Relaxed point defects in SrNb8O14 (Pbam)

Each is one defect in a periodic cell, named by the atoms that it adds and removes. Nearby atoms may have rearranged, and its site needn't be the most stable one. Unless it was free, the lattice is the bulk crystal's, which may come from another functional.

One interstitial N atom (NNb32O56Sr4, charge -3), loosely relaxed in r2SCAN:
93
Lattice="9.2551 0 5.9489 -9.2551 0 5.9489 0 -10.2815 5.9489" pbc="T T T"
O -2.444 -1.844 2.973
Nb 1.311 -1.543 2.971
N 3.019 -0.632 2.971
O 0.044 -2.586 4.448
O -2.456 -4.263 4.495
O -4.607 -2.605 4.468
Nb -1.168 -5.937 4.577
Nb 1.133 -4.33 4.565
Nb -3.478 -0.793 4.577
Nb 5.749 -0.775 4.554
O 1.877 -0.897 4.941
Nb 1.105 -6.825 5.939
O 2.471 -3.61 5.947
Nb -1.098 -3.431 5.919
Nb -5.778 -1.692 5.937
O -2.169 -1.533 5.949
O 7.087 -1.533 5.938
O -2.487 -6.684 5.95
Sr -4.661 -5.141 5.971
Sr 4.592 -5.144 5.968
Nb 3.481 -1.695 5.955
O -7.386 -0.888 6.955
Nb -1.173 -5.925 7.315
Nb 1.147 -4.36 7.313
Nb -3.505 -0.778 7.335
Nb 5.779 -0.797 7.313
O -2.222 -9.381 7.404
O -0.063 -7.752 7.397
O 4.533 -7.66 7.38
O 2.418 -6.007 7.393
O 6.805 -4.26 7.401
O -2.43 -4.248 7.407
O -9.211 -2.583 7.445
O -4.58 -2.634 7.38
O 4.653 -2.606 7.424
O 0.049 -2.512 7.389
O 2.264 -0.869 7.526
O -0.018 -10.261 8.947
O -4.589 -10.236 8.918
Nb -1.076 -8.638 8.915
O 2.322 -8.33 8.919
O -2.179 -6.969 8.924
O 7.036 -6.987 8.923
Nb 3.572 -6.852 8.925
Nb -5.718 -6.834 8.924
O -4.64 -5.132 8.899
O -0.021 -5.131 8.923
O 4.608 -5.128 8.9
Nb -3.568 -3.473 8.925
Nb 5.697 -3.465 8.926
O -7.069 -3.342 8.922
O 2.177 -3.327 8.921
O -2.461 -1.836 8.92
Nb 1.092 -1.686 8.915
O -0.041 -0.009 8.936
O 2.262 -0.871 10.321
Nb 3.359 -9.57 10.436
O -2.227 -9.377 10.435
O -0.067 -7.749 10.446
O 9.213 -7.739 10.411
O -4.655 -7.649 10.428
O -6.82 -6.023 10.439
O 2.422 -6.002 10.449
O -2.436 -4.25 10.436
Nb -5.795 -9.474 10.523
O 7.098 -9.372 10.507
O 4.536 -7.659 10.46
Nb -1.172 -5.925 10.532
Nb 1.147 -4.355 10.531
O -4.584 -2.634 10.459
O 0.052 -2.511 10.454
Sr -0.082 -10.237 11.918
O -7.077 -8.697 11.882
O 2.177 -8.699 11.903
Nb -3.54 -8.578 11.901
Nb 5.716 -8.578 11.888
Nb 1.106 -6.823 11.903
O -2.488 -6.684 11.896
O 2.471 -3.609 11.9
Nb -1.098 -3.432 11.925
Nb -5.895 -9.57 13.349
Nb 3.461 -9.474 13.262
O -2.153 -9.374 13.279
Nb -1.168 -5.937 13.27
Nb 1.131 -4.33 13.279
O -0.04 -7.741 13.379
O 4.598 -7.652 13.363
O 2.432 -6.027 13.352
O -4.184 -9.901 14.867
Nb -1.132 -8.637 14.867
O 2.411 -8.445 14.866
O -0.005 -5.177 14.871
Sr -0.069 -10.254 17.77

One interstitial N atom (NNb32O56Sr4, charge -1), loosely relaxed in r2SCAN:
93
Lattice="9.2551 0 5.9489 -9.2551 0 5.9489 0 -10.2815 5.9489" pbc="T T T"
O 0.002 -5.118 2.974
O -2.415 -1.817 2.992
Nb 1.099 -1.68 2.951
O 4.354 -0.44 3.115
O -2.426 -4.263 4.485
O -4.56 -2.591 4.5
O 0.024 -2.54 4.468
Nb -1.162 -5.969 4.559
Nb 1.15 -4.348 4.582
O 4.681 -2.709 4.583
O 2.164 -0.948 4.557
Nb -3.44 -0.771 4.6
Nb 5.755 -0.838 4.591
Sr 0.077 -0.097 5.76
Nb 1.091 -6.83 5.939
O -2.491 -6.703 5.928
Nb -1.137 -3.449 5.94
O -2.185 -1.594 5.933
O 2.445 -3.593 5.976
Nb -5.706 -1.679 5.965
Nb 3.501 -1.722 5.994
O 7.08 -1.582 5.969
O 4.332 -7.228 7.107
Nb -1.195 -5.932 7.313
Nb 1.11 -4.317 7.334
Nb 5.796 -0.783 7.338
O -2.196 -9.396 7.381
O -0.055 -7.754 7.403
O -2.456 -4.267 7.403
O 6.826 -4.261 7.418
O -4.587 -2.63 7.42
O -9.22 -2.533 7.423
O 0.005 -2.475 7.418
O -7.075 -0.891 7.382
O 2.19 -0.873 7.432
Nb -3.394 -0.797 7.41
O 2.231 -5.986 7.536
O 4.66 -2.615 7.456
Nb 3.593 -6.761 8.825
O -4.622 -10.279 8.936
Nb -1.077 -8.602 8.907
O 2.473 -8.443 8.91
O -2.195 -6.983 8.928
O 7.065 -7.031 8.885
Nb -5.71 -6.831 8.915
O -0.047 -5.104 8.926
Nb -3.59 -3.472 8.924
Nb 5.739 -3.44 8.933
O -7.047 -3.308 8.93
O 2.177 -3.287 8.92
O -2.419 -1.869 8.945
Nb 1.062 -1.658 8.937
O 0.026 -10.278 8.97
O -4.615 -5.163 8.978
O 4.63 -5.118 9.046
O -2.201 -9.396 10.402
O 7.001 -9.424 10.387
O -0.034 -7.751 10.422
O -4.655 -7.674 10.39
O 4.549 -7.705 10.374
O 9.172 -7.746 10.426
O -6.834 -6.023 10.447
O 2.418 -6.011 10.428
O -2.411 -4.258 10.441
O 2.262 -0.897 10.441
Nb -5.772 -9.471 10.546
Nb 3.451 -9.529 10.506
Nb -1.141 -5.925 10.514
Nb 1.179 -4.352 10.52
O 0.052 -2.517 10.454
Sr 4.616 -5.16 11.83
Sr -4.617 -5.085 11.793
O 2.149 -8.753 11.891
O -7.111 -8.73 11.883
Nb 5.72 -8.608 11.86
Nb -3.45 -8.501 11.899
Nb 1.13 -6.839 11.891
O -2.432 -6.688 11.88
O 2.472 -3.558 11.888
Nb -1.11 -3.447 11.901
O -1.698 -9.557 13.108
Nb -5.837 -9.469 13.316
Nb 3.463 -9.49 13.269
O 4.573 -7.663 13.33
O 2.454 -6.001 13.349
Nb -1.131 -5.93 13.286
Nb 1.181 -4.342 13.266
O 0.039 -7.666 13.435
N -3.914 -9.206 13.644
Nb -1.142 -8.693 14.755
O 2.444 -8.45 14.878
O 0.047 -10.26 15.11
Sr -0.016 -10.231 17.742

One interstitial N atom (NNb32O56Sr4, charge +1), loosely relaxed in r2SCAN:
93
Lattice="9.2551 0 5.9489 -9.2551 0 5.9489 0 -10.2815 5.9489" pbc="T T T"
O -0.017 -0.082 2.831
Nb 1.065 -1.736 2.946
O -2.449 -1.847 2.97
O -4.564 -0.001 2.983
O 4.626 -0.001 2.988
O -2.447 -4.262 4.496
O -4.571 -2.606 4.477
O 0.01 -2.526 4.482
O 2.179 -0.888 4.471
Nb -3.391 -0.822 4.533
O -0.056 -7.799 4.579
Nb -1.201 -5.951 4.574
Nb 1.11 -4.363 4.558
Nb 5.784 -0.798 4.569
Nb 1.119 -6.834 5.947
O -2.498 -6.706 5.943
Sr 4.379 -4.931 5.896
O 2.337 -3.511 5.943
Nb -5.72 -1.705 5.934
Nb 3.484 -1.682 5.947
O 7.082 -1.597 5.928
O -2.158 -1.519 5.941
Nb -1.154 -3.46 5.958
Sr 0.03 -0.145 5.987
Sr 9.219 -0.024 5.961
O -0.061 -7.791 7.303
Nb -1.199 -5.964 7.317
Nb 1.111 -4.36 7.332
Nb -3.485 -0.763 7.325
Nb 5.804 -0.816 7.308
O -2.208 -9.429 7.363
O 2.43 -6.007 7.419
O -2.46 -4.279 7.394
O 6.847 -4.198 7.435
O -4.6 -2.617 7.394
O 4.637 -2.638 7.405
O 0.029 -2.535 7.422
O -7.026 -0.896 7.416
O 2.197 -0.896 7.44
O 4.691 -7.692 7.478
Nb -0.965 -8.641 8.881
O 2.46 -8.49 8.896
O -2.234 -7.05 8.903
O 7.028 -7.032 8.946
Nb 3.57 -6.865 8.893
Nb -5.696 -6.832 8.915
O -0.065 -5.127 8.923
O 9.177 -5.135 8.911
Nb -3.581 -3.468 8.899
Nb 5.667 -3.507 8.911
O -7.092 -3.376 8.898
O 2.166 -3.373 8.942
O -2.492 -1.801 8.864
O -4.608 -5.171 8.97
O 4.617 -5.15 8.981
Nb 1.097 -1.717 8.979
O -0.051 -0.089 8.985
O 0.245 -7.726 10
O -6.845 -6.009 10.421
Nb -1.295 -5.973 10.435
O -2.372 -4.158 10.361
O -4.62 -2.622 10.424
O 2.262 -0.85 10.407
Nb 3.452 -9.499 10.543
O -2.073 -9.43 10.464
O 7.036 -9.423 10.466
O -4.615 -7.724 10.464
O 4.56 -7.682 10.451
O 2.398 -6.085 10.461
Nb 1.155 -4.456 10.524
O 0.074 -2.564 10.467
Nb -5.63 -9.508 10.594
O -2.975 -6.261 11.831
Sr 4.579 -5.209 11.849
O 2.146 -8.753 11.932
O -6.94 -8.656 11.936
Nb 5.74 -8.614 11.904
Nb -3.155 -8.26 11.9
N -0.995 -7.339 11.886
Nb 1.017 -6.998 11.893
O 2.416 -3.611 11.899
Nb -1.137 -3.479 11.886
Nb -5.775 -9.522 13.304
Nb 3.479 -9.523 13.303
O -2.209 -9.397 13.317
Nb -1.307 -5.984 13.332
Nb 1.136 -4.45 13.266
O 0.053 -2.591 13.341
O 4.569 -7.675 13.355
O 2.391 -6.097 13.375
O 0.229 -7.759 13.774
Nb -0.974 -8.633 14.935
O 2.549 -8.515 14.99

One interstitial N atom (NNb32O56Sr4, charge +3), loosely relaxed in r2SCAN:
93
Lattice="9.2551 0 5.9489 -9.2551 0 5.9489 0 -10.2815 5.9489" pbc="T T T"
O -0.004 -5.114 2.976
O -2.362 -1.846 2.985
Nb 1.074 -1.682 2.955
O 4.39 -0.426 3.125
Nb -1.195 -5.981 4.508
O -2.426 -4.258 4.493
Nb 1.183 -4.343 4.542
O -4.578 -2.595 4.488
O 0.016 -2.548 4.471
Nb -3.405 -0.797 4.536
O 4.663 -2.699 4.588
O 2.164 -0.939 4.55
Nb 5.784 -0.846 4.578
Sr 0.08 -0.079 5.769
Nb 1.09 -6.819 5.928
O -2.445 -6.701 5.931
Nb -1.147 -3.447 5.948
Nb -5.727 -1.691 5.946
O -2.23 -1.59 5.919
O 2.392 -3.576 5.972
Nb 3.487 -1.715 6.005
O 7.044 -1.588 5.986
O 4.36 -7.228 7.116
O -2.198 -9.391 7.387
O -0.048 -7.738 7.408
Nb -1.248 -5.942 7.362
O -2.46 -4.264 7.409
Nb 1.145 -4.308 7.379
O 6.821 -4.261 7.41
O -4.589 -2.619 7.411
O -9.221 -2.541 7.421
O -0.013 -2.483 7.423
O -7.06 -0.895 7.393
O 2.173 -0.863 7.436
Nb -3.365 -0.802 7.449
Nb 5.82 -0.79 7.39
O 2.24 -5.99 7.527
O 4.643 -2.606 7.467
Nb 3.625 -6.759 8.825
O -4.61 -10.255 8.94
Nb -1.045 -8.608 8.907
O 2.466 -8.434 8.903
O 7.038 -7.053 8.877
O -2.232 -6.997 8.933
Nb -5.676 -6.835 8.913
O -0.04 -5.112 8.917
Nb -3.633 -3.468 8.934
Nb 5.716 -3.447 8.932
O -7.007 -3.292 8.932
O 2.216 -3.268 8.917
Nb 1.027 -1.66 8.937
O 0.027 -10.274 8.961
O -4.623 -5.162 8.967
O 4.645 -5.127 9.042
O -2.405 -1.883 8.951
O -2.196 -9.397 10.406
O 7.002 -9.425 10.385
O -4.646 -7.692 10.385
O -0.027 -7.74 10.42
O 4.56 -7.722 10.373
O 9.178 -7.734 10.426
O -6.831 -6.023 10.445
O 2.418 -6.011 10.418
O -2.417 -4.258 10.439
O 0.036 -2.535 10.445
O 2.25 -0.904 10.44
Nb -5.819 -9.478 10.513
Nb 3.431 -9.527 10.474
Nb -1.175 -5.923 10.472
Nb 1.211 -4.352 10.471
Sr 4.617 -5.155 11.84
Sr -4.622 -5.069 11.815
O -7.08 -8.702 11.873
O 2.203 -8.72 11.895
Nb 5.736 -8.61 11.857
Nb -3.44 -8.487 11.879
Nb 1.134 -6.829 11.887
O -2.384 -6.695 11.881
O 2.42 -3.561 11.887
Nb -1.116 -3.448 11.904
O -1.709 -9.584 13.14
Nb -5.862 -9.47 13.337
Nb 3.422 -9.483 13.309
O 4.585 -7.679 13.332
O 2.451 -6.01 13.348
Nb -1.159 -5.93 13.322
Nb 1.219 -4.339 13.312
O 0.039 -7.67 13.422
N -3.94 -9.229 13.594
Nb -1.098 -8.701 14.756
O 2.409 -8.437 14.882
O 0.056 -10.257 15.128
Sr -0.014 -10.234 17.764

One interstitial N atom (NNb32O56Sr4, charge +5), loosely relaxed in r2SCAN:
93
Lattice="9.2551 0 5.9489 -9.2551 0 5.9489 0 -10.2815 5.9489" pbc="T T T"
O -2.434 -1.823 3.012
Nb 1.034 -1.696 3.017
O -4.625 -0.001 2.99
O 0.001 -0.001 2.973
O -2.435 -4.248 4.487
O -4.552 -2.588 4.478
O 0.025 -2.527 4.491
O 2.215 -0.885 4.477
Nb -3.366 -0.833 4.497
Nb -1.169 -5.937 4.563
Nb 1.173 -4.347 4.563
Nb 5.799 -0.784 4.585
Nb 1.122 -6.824 5.947
O -2.447 -6.709 5.947
Sr -4.549 -5.176 5.949
Sr 4.55 -5.102 5.948
O 2.448 -3.573 5.947
Nb -1.122 -3.462 5.946
Nb 3.508 -1.7 5.947
O 7.083 -1.567 5.948
O -2.15 -1.537 5.946
Nb -5.755 -1.783 5.953
Sr 9.191 -0.04 5.951
Nb -1.171 -5.938 7.332
Nb 1.171 -4.349 7.331
Nb 5.8 -0.788 7.313
O -2.213 -9.398 7.418
O -0.023 -7.758 7.404
O 4.553 -7.698 7.408
O 2.434 -6.037 7.408
O -2.433 -4.251 7.409
O 6.831 -4.262 7.395
O -4.555 -2.597 7.411
O 4.676 -2.621 7.421
O -9.208 -2.516 7.404
O 0.024 -2.529 7.402
O -7.02 -0.891 7.397
O 2.213 -0.885 7.418
Nb -3.397 -0.824 7.387
Nb -1.033 -8.587 8.88
O 2.438 -8.466 8.878
O -2.185 -6.979 8.929
O 7.07 -6.979 8.917
Nb -5.724 -6.743 8.863
O -4.622 -5.142 8.929
O 0.001 -5.141 8.94
O 4.631 -5.147 8.912
Nb 5.728 -3.537 8.862
O -7.067 -3.303 8.917
O 2.187 -3.304 8.924
O -2.437 -1.813 8.882
Nb 1.032 -1.698 8.876
O -4.628 -0.002 8.909
O 0 -0.001 8.915
Nb 3.515 -6.759 8.982
Nb -3.512 -3.52 8.982
Nb -5.898 -9.459 10.437
O -2.237 -9.395 10.444
O 7.044 -9.397 10.427
O -0.045 -7.766 10.442
O 9.231 -7.757 10.439
O -4.701 -7.704 10.432
O 4.58 -7.662 10.423
O -6.819 -6.035 10.437
O 2.427 -6.018 10.447
O -2.425 -4.262 10.45
O -4.578 -2.618 10.423
O 0.046 -2.514 10.441
O 2.236 -0.887 10.439
Nb 3.455 -9.494 10.533
Nb -1.148 -5.949 10.51
Nb 1.154 -4.328 10.509
N -4.628 -10.267 11.868
Sr 0.064 -10.243 11.902
O -7.102 -8.746 11.893
O 2.173 -8.716 11.898
Nb 5.748 -8.582 11.897
Nb -3.485 -8.49 11.901
Nb 1.105 -6.849 11.898
O -2.485 -6.747 11.897
O 2.487 -3.533 11.896
Nb -1.103 -3.433 11.898
Nb -5.868 -9.471 13.342
Nb 3.46 -9.498 13.26
O -2.242 -9.393 13.346
Nb -1.148 -5.95 13.285
O 2.431 -6.02 13.343
Nb 1.154 -4.331 13.283
O -0.047 -7.768 13.351
O 4.581 -7.664 13.372
Nb -1.036 -8.589 14.913
O 2.436 -8.461 14.907
O 0.002 -5.141 14.853

One interstitial N atom (NNb32O56Sr4, charge -2, atomic moments summing to 0.9 μB), loosely relaxed in r2SCAN:
93
Lattice="9.2551 0 5.9489 -9.2551 0 5.9489 0 -10.2815 5.9489" pbc="T T T"
O -2.443 -1.836 2.972
Nb 1.287 -1.552 2.969
N 2.995 -0.632 2.968
O -2.452 -4.26 4.497
O 0.051 -2.578 4.455
Nb 5.74 -0.783 4.549
Nb -1.166 -5.939 4.576
Nb 1.142 -4.328 4.558
Nb -3.477 -0.791 4.577
O 1.888 -0.889 4.952
Nb 1.112 -6.832 5.942
O 2.478 -3.613 5.948
Nb -1.097 -3.43 5.921
Nb -5.78 -1.71 5.933
O 7.071 -1.536 5.93
O -2.482 -6.695 5.952
Sr -4.66 -5.143 5.974
Sr 4.594 -5.149 5.966
Nb 3.478 -1.716 5.958
O -2.185 -1.537 5.957
O -7.377 -0.88 6.943
Nb -1.171 -5.93 7.318
Nb 1.152 -4.359 7.317
Nb -3.513 -0.783 7.341
Nb 5.78 -0.795 7.314
O -2.227 -9.38 7.404
O -0.06 -7.756 7.398
O 4.533 -7.663 7.388
O -4.647 -7.645 7.416
O 2.423 -6.008 7.389
O 6.81 -4.258 7.4
O -2.428 -4.246 7.407
O -9.204 -2.577 7.44
O -4.585 -2.632 7.384
O 4.654 -2.603 7.428
O 0.054 -2.51 7.388
O 2.272 -0.859 7.528
O -0.019 -10.266 8.946
O -4.591 -10.236 8.919
Nb -1.074 -8.634 8.916
O 2.311 -8.322 8.917
O -2.178 -6.972 8.923
O 7.041 -6.985 8.923
Nb -5.717 -6.829 8.925
Nb 3.576 -6.832 8.924
O -4.642 -5.125 8.9
O -0.017 -5.133 8.923
O 4.609 -5.123 8.901
Nb -3.562 -3.485 8.924
Nb 5.712 -3.465 8.926
O -7.07 -3.333 8.922
O 2.18 -3.325 8.921
O -2.469 -1.827 8.92
Nb 1.094 -1.685 8.915
O -0.043 -0.009 8.935
O 2.271 -0.863 10.318
Nb 3.342 -9.567 10.404
O -2.23 -9.377 10.436
O -0.063 -7.752 10.446
O 9.212 -7.746 10.417
O -4.646 -7.643 10.429
O -6.817 -6.025 10.443
O -2.433 -4.247 10.436
O 4.65 -2.602 10.413
Nb -5.791 -9.464 10.514
O 7.079 -9.373 10.498
O 4.536 -7.664 10.451
O 2.427 -6.003 10.453
Nb -1.17 -5.93 10.528
Nb 1.152 -4.355 10.528
O -4.589 -2.635 10.456
O 0.057 -2.508 10.455
Sr -0.09 -10.245 11.922
O -7.061 -8.712 11.884
O 2.193 -8.716 11.899
Nb -3.543 -8.575 11.902
Nb 5.712 -8.575 11.889
Nb 1.113 -6.831 11.901
O -2.481 -6.694 11.895
O 2.477 -3.611 11.9
Nb -1.096 -3.43 11.923
Nb 3.466 -9.461 13.273
O -2.172 -9.375 13.288
Nb -1.166 -5.939 13.27
Nb 1.141 -4.329 13.286
Nb -5.909 -9.567 13.373
O -0.041 -7.748 13.374
O 2.436 -6.029 13.35
O -4.232 -9.888 14.868
Nb -1.125 -8.634 14.867
O 2.398 -8.441 14.866
O 0 -5.176 14.872
Sr -0.079 -10.258 17.768

One interstitial N atom (NNb32O56Sr4, charge +2, atomic moments summing to 0.9 μB), loosely relaxed in r2SCAN:
93
Lattice="9.2551 0 5.9489 -9.2551 0 5.9489 0 -10.2815 5.9489" pbc="T T T"
O -0.002 -5.117 2.974
O -2.369 -1.845 2.988
Nb 1.076 -1.688 2.956
O 4.387 -0.431 3.124
Nb -1.178 -5.975 4.533
O -2.429 -4.264 4.491
O -4.57 -2.595 4.489
O 0.014 -2.542 4.471
Nb -3.409 -0.797 4.544
Nb 1.162 -4.343 4.563
O 4.674 -2.699 4.584
O 2.167 -0.942 4.552
Nb 5.784 -0.845 4.581
Sr 0.086 -0.075 5.77
Nb 1.094 -6.821 5.933
O -2.469 -6.706 5.929
Nb -1.15 -3.446 5.941
Nb -5.72 -1.695 5.95
O -2.228 -1.581 5.925
O 2.412 -3.575 5.974
Nb 3.493 -1.72 6.002
O 7.05 -1.579 5.986
O 4.344 -7.225 7.109
Nb -1.23 -5.941 7.342
O -2.2 -9.389 7.386
O -0.05 -7.746 7.405
O -2.461 -4.269 7.406
Nb 1.122 -4.307 7.355
O 6.821 -4.265 7.411
O -4.583 -2.618 7.419
O -9.222 -2.536 7.421
O -0.014 -2.474 7.418
O -7.056 -0.899 7.393
O 2.179 -0.867 7.437
Nb 5.819 -0.788 7.385
O 2.233 -5.981 7.532
O 4.648 -2.607 7.468
Nb -3.363 -0.794 7.455
Nb 3.608 -6.752 8.819
O -4.608 -10.258 8.941
Nb -1.052 -8.601 8.908
O 2.464 -8.437 8.903
O -2.208 -6.987 8.933
O 7.06 -7.04 8.878
Nb -5.695 -6.827 8.911
O -0.048 -5.105 8.918
Nb -3.614 -3.478 8.93
Nb 5.727 -3.456 8.927
O -7.031 -3.3 8.935
O 2.189 -3.279 8.913
Nb 1.03 -1.666 8.936
O 0.028 -10.274 8.96
O -4.618 -5.166 8.983
O 4.642 -5.127 9.047
O -2.4 -1.882 8.951
O -2.202 -9.395 10.406
O 6.999 -9.422 10.384
O -4.652 -7.696 10.379
O -0.027 -7.748 10.422
O 4.554 -7.72 10.371
O 9.179 -7.74 10.431
O -6.832 -6.021 10.446
O 2.419 -6.005 10.419
O -2.41 -4.258 10.439
O 2.259 -0.91 10.437
Nb -5.811 -9.482 10.52
Nb 3.437 -9.53 10.481
Nb -1.154 -5.922 10.496
Nb 1.194 -4.349 10.491
O 0.038 -2.525 10.451
Sr 4.612 -5.16 11.824
Sr -4.621 -5.072 11.8
O -7.084 -8.714 11.875
O 2.198 -8.731 11.895
Nb 5.726 -8.611 11.857
Nb -3.449 -8.484 11.882
Nb 1.137 -6.831 11.885
O -2.411 -6.694 11.878
O 2.443 -3.557 11.887
Nb -1.116 -3.449 11.902
O -1.71 -9.583 13.138
Nb -5.857 -9.472 13.334
Nb 3.431 -9.488 13.302
O 4.579 -7.676 13.333
O 2.455 -6.005 13.347
Nb -1.14 -5.931 13.296
Nb 1.201 -4.338 13.293
O 0.043 -7.677 13.42
N -3.936 -9.218 13.608
Nb -1.102 -8.69 14.758
O 2.415 -8.443 14.883
O 0.059 -10.256 15.125
Sr -0.015 -10.231 17.76

One interstitial N atom (NNb32O56Sr4, charge +4, atomic moments summing to 0.9 μB), loosely relaxed in r2SCAN:
93
Lattice="9.2551 0 5.9489 -9.2551 0 5.9489 0 -10.2815 5.9489" pbc="T T T"
O -2.434 -1.824 2.986
Nb 1.05 -1.679 2.973
O 4.607 0.001 2.996
O -0.049 -7.722 4.505
Nb -1.235 -5.92 4.541
Nb 1.167 -4.321 4.54
O -2.438 -4.241 4.494
O -4.572 -2.647 4.525
O 4.627 -2.619 4.508
O 0.011 -2.516 4.503
O 2.168 -0.867 4.513
Nb -3.469 -0.8 4.566
Nb 5.763 -0.792 4.573
Sr -0.017 -0.018 5.944
O -2.44 -6.697 5.965
Nb 1.075 -6.739 5.965
Sr 4.616 -5.068 5.954
O 2.377 -3.557 5.967
Nb -1.139 -3.441 5.966
Nb -5.754 -1.758 5.963
Nb 3.463 -1.685 5.964
O -2.23 -1.576 5.964
O 6.981 -1.635 5.966
Sr 8.966 -0.094 5.95
O -2.226 -9.417 7.42
O -0.046 -7.723 7.425
O 2.413 -5.983 7.444
Nb -1.237 -5.922 7.39
Nb 1.166 -4.323 7.394
O 6.816 -4.271 7.429
O -2.438 -4.243 7.437
O -4.577 -2.647 7.406
O 4.625 -2.62 7.422
O -9.219 -2.541 7.41
O 0.008 -2.517 7.43
O 2.162 -0.864 7.415
Nb -3.467 -0.802 7.364
Nb 5.763 -0.794 7.357
O 4.676 -7.681 7.509
O -6.892 -1.047 7.555
O 0.013 -10.28 8.873
Nb -1.046 -8.609 8.924
O 2.405 -8.407 8.944
O -2.24 -7.013 8.934
O 7.014 -7.014 8.946
Nb 3.617 -6.781 8.924
O -4.636 -5.122 8.942
O -0.027 -5.138 8.947
O 9.229 -5.137 8.934
Nb -3.579 -3.438 8.948
Nb 5.677 -3.44 8.926
O 2.204 -3.322 8.929
O -2.433 -1.823 8.946
Nb 1.049 -1.676 8.95
O 4.605 0 8.933
Nb -5.639 -6.78 8.95
O 4.619 -5.123 8.955
O -7.051 -3.325 8.95
O 2.364 -1.049 10.326
Nb -5.877 -9.441 10.401
O -2.217 -9.416 10.445
O -0.048 -7.767 10.447
O -4.58 -7.681 10.368
O -6.844 -5.982 10.436
Nb 3.418 -9.479 10.523
O 7.027 -9.415 10.457
O 4.574 -7.663 10.461
Nb -1.215 -5.954 10.495
O 2.42 -6.036 10.463
Nb 1.189 -4.366 10.493
O -2.44 -4.268 10.452
O 0.036 -2.542 10.468
N -7.208 -9.505 11.913
O 2.173 -8.707 11.913
Nb -3.525 -8.605 11.912
Nb 5.724 -8.587 11.914
O -6.655 -8.181 11.914
Nb 1.113 -6.84 11.912
O -2.426 -6.734 11.915
Sr 4.615 -5.165 11.903
O 2.441 -3.599 11.914
Nb -1.128 -3.475 11.914
Nb 3.417 -9.48 13.304
Nb -1.214 -5.955 13.336
Nb 1.19 -4.368 13.334
Nb -5.874 -9.443 13.425
O -2.217 -9.416 13.38
O -0.044 -7.769 13.38
O 4.574 -7.664 13.368
O 2.423 -6.036 13.361
Nb -1.046 -8.608 14.897
O 2.404 -8.405 14.881
O 0.014 -10.279 14.987
